Relaxed surfaces of Cs3Li2CuSeS2 (P21/m)

Miller indices refer to the conventional cell with roughly a = 7.5 Å, b = 6.6 Å, c = 10.3 Å, beta = 101.5°. A slab's termination, or an adsorbate's site, needn't be the most stable one. Unless it was free, the lattice is the bulk crystal's, which may come from another functional.

A (100) slab (12 Cs, 4 Cu, 8 Li, 8 S and 4 Se atoms), relaxed in r2SCAN+rVV10:
36
Lattice="6.5906 0 0 0 10.0907 0 0 0 30.2085" pbc="T T F"
Cs 1.648 6.998 8.295
Cs 4.943 3.721 8.585
S 4.943 7.024 9.361
Cs 1.648 0.49 9.529
Cu 4.943 9.099 9.861
Se 1.648 4.016 10.029
S 4.943 1.014 10.623
Li 3.339 5.868 11.016
Li 6.547 5.868 11.016
Li 0.014 2.651 11.618
Li 3.281 2.651 11.618
S 1.648 7.502 11.976
Se 4.943 4.51 12.575
Cu 1.648 9.551 12.589
Cs 4.943 8.162 13.016
S 1.648 1.481 13.269
Cs 1.648 4.767 14
Cs 4.943 1.507 14.426
Cs 1.648 8.583 15.783
Cs 4.943 5.323 16.209
S 4.943 8.61 16.939
Cs 1.648 1.929 17.192
Cu 4.943 0.54 17.62
Se 1.648 5.581 17.634
S 4.943 2.589 18.233
Li 3.309 7.44 18.591
Li 6.577 7.44 18.591
Li 0.043 4.223 19.192
Li 3.252 4.223 19.192
S 1.648 9.076 19.585
Se 4.943 6.074 20.18
Cu 1.648 0.992 20.347
Cs 4.943 9.601 20.679
S 1.648 3.067 20.847
Cs 1.648 6.369 21.623
Cs 4.943 3.093 21.914

A (30-1) slab (24 Cs, 8 Cu, 16 Li, 16 S and 8 Se atoms), relaxed in r2SCAN+rVV10 with the first 46 atoms held:
72
Lattice="6.5906 0 0 0 29.7473 0 0 0 31.3042" pbc="T T F"
Cs 1.648 21.409 12.926
Cs 4.943 24.82 12.92
Li 0.025 13.231 12.952
Li 3.27 13.231 12.952
Cu 4.943 19.849 13.021
Cu 1.648 9.898 13.102
Cs 1.648 4.927 13.202
Cs 4.943 8.338 13.196
Li 3.32 16.517 13.171
Li 6.566 16.517 13.171
Cs 1.648 28.098 13.372
S 4.943 21.685 14.149
S 1.648 11.697 14.277
Se 4.943 14.79 14.36
Se 1.648 24.71 14.354
S 4.943 27.803 14.436
S 1.648 17.814 14.564
Cs 4.943 11.402 15.342
Cs 1.648 1.414 15.517
Cs 4.943 4.825 15.511
Li 0.025 22.983 15.542
Li 3.27 22.983 15.542
Cu 4.943 29.601 15.611
Cu 1.648 19.651 15.693
Cs 1.648 14.68 15.793
Cs 4.943 18.091 15.787
Li 3.32 26.269 15.762
Li 6.566 26.269 15.762
Cs 1.648 8.103 15.963
S 4.943 1.69 16.74
Se 1.648 4.715 16.945
S 1.648 21.449 16.868
S 4.943 7.808 17.027
Se 4.943 24.542 16.951
S 1.648 27.567 17.155
Cs 4.943 21.154 17.932
Li 0.025 2.988 18.133
Li 3.27 2.988 18.133
Cs 1.648 11.166 18.108
Cs 4.943 14.578 18.102
Cu 4.943 9.606 18.202
Cu 1.648 29.403 18.284
Li 3.32 6.274 18.353
Li 6.566 6.274 18.353
Cs 1.648 24.432 18.384
Cs 4.943 27.843 18.378
Cs 1.648 8.436 8.215
S 4.943 8.367 9.212
Cu 4.943 10.177 10.342
Cs 4.943 15.04 10.312
Cs 1.648 11.675 10.368
Li 3.596 7.034 10.742
Li 6.29 7.034 10.742
Cs 1.648 18.286 10.86
S 4.943 11.881 11.631
Se 1.648 14.931 11.74
Se 4.943 5.257 11.819
S 1.648 8.12 11.845
S 4.943 18.01 11.926
S 1.648 1.494 19.378
S 4.943 11.385 19.46
Se 1.648 14.247 19.485
Se 4.943 4.573 19.564
S 1.648 7.624 19.673
Cs 4.943 1.219 20.444
Li 0.301 12.471 20.563
Li 2.994 12.471 20.563
Cs 4.943 7.83 20.936
Cs 1.648 4.465 20.992
Cu 1.648 9.328 20.963
S 1.648 11.138 22.092
Cs 4.943 11.069 23.09

A (001) slab (12 Cs, 4 Cu, 8 Li, 8 S and 4 Se atoms), relaxed in r2SCAN+rVV10 with the first 22 atoms held:
36
Lattice="6.5906 0 0 0 7.788 0 0 0 36.1722" pbc="T T F"
Cs 1.648 0.414 13.118
Cs 4.943 5.426 13.057
S 4.943 1.494 13.346
S 1.648 4.223 13.41
Li 3.32 2.914 14.793
Li 6.566 2.914 14.793
Cs 4.943 0.169 16.418
Se 1.648 1.607 16.438
Se 4.943 4.209 16.442
Cs 1.648 5.647 16.461
Li 0.025 2.902 18.086
Li 3.27 2.902 18.086
S 4.943 1.593 19.469
S 1.648 4.322 19.533
Cs 1.648 0.39 19.822
Cs 4.943 5.402 19.761
Cu 4.943 0.582 21.373
Cu 1.648 3.262 21.402
Cs 4.943 3.454 22.953
Cs 1.648 6.23 23.014
S 4.943 7.31 23.242
S 1.648 2.251 23.306
Cs 5.14 7.373 9.035
S 4.593 3.022 9.386
Li 3.199 4.753 9.483
Cs 1.243 2.282 9.919
S 1.838 6.518 9.861
Cu 4.669 2.31 11.404
Cu 1.681 5.276 11.576
Li 6.557 0.941 24.567
Li 3.312 0.949 24.717
Se 5.01 2.322 26.271
Se 1.558 7.339 26.289
Cs 4.824 6.012 26.432
Cs 1.748 3.616 26.506
Li 6.565 0.927 27.357

A (100) slab (18 Cs, 6 Cu, 12 Li, 12 S and 6 Se atoms), relaxed in r2SCAN+rVV10 with the first 20 atoms held:
54
Lattice="6.5906 0 0 0 10.0907 0 0 0 37.8464" pbc="T T F"
Cs 4.943 1.515 14.381
Cs 1.648 8.576 15.828
Cs 4.943 5.293 16.233
S 4.943 8.564 16.932
Cs 1.648 1.997 17.115
Cu 4.943 0.514 17.606
Se 1.648 5.554 17.647
S 4.943 2.578 18.226
Li 3.32 7.422 18.607
Li 6.566 7.422 18.607
Li 0.025 4.19 19.239
Li 3.27 4.19 19.239
S 1.648 9.034 19.621
Cu 1.648 1.008 20.24
Se 4.943 6.059 20.2
Cs 4.943 9.615 20.732
S 1.648 3.048 20.914
Cs 1.648 6.32 21.613
Cs 4.943 3.036 22.019
Cs 1.648 0.007 23.466
Cs 1.648 7.036 8.3
Cs 4.943 3.748 8.583
S 4.943 7.051 9.368
Cs 1.648 0.516 9.545
Cu 4.943 9.127 9.869
Se 1.648 4.049 10.025
S 4.943 1.043 10.627
Li 3.335 5.894 11.012
Li 6.55 5.894 11.012
Li 0.012 2.684 11.612
Li 3.283 2.684 11.612
S 1.648 7.528 11.98
Se 4.943 4.531 12.572
Cu 1.648 9.574 12.607
Cs 4.943 8.152 13.032
S 1.648 1.51 13.267
Cs 1.648 4.8 13.995
Cs 4.943 6.812 23.851
S 4.943 0.012 24.579
Cs 1.648 3.46 24.815
Cu 4.943 2.039 25.24
Se 1.648 7.082 25.275
S 4.943 4.084 25.866
Li 3.307 8.929 26.235
Li 6.579 8.929 26.235
Li 0.04 5.718 26.835
Li 3.255 5.718 26.835
S 1.648 0.479 27.219
Se 4.943 7.563 27.821
Cu 1.648 2.486 27.977
Cs 4.943 1.006 28.302
S 1.648 4.561 28.478
Cs 1.648 7.865 29.263
Cs 4.943 4.576 29.547
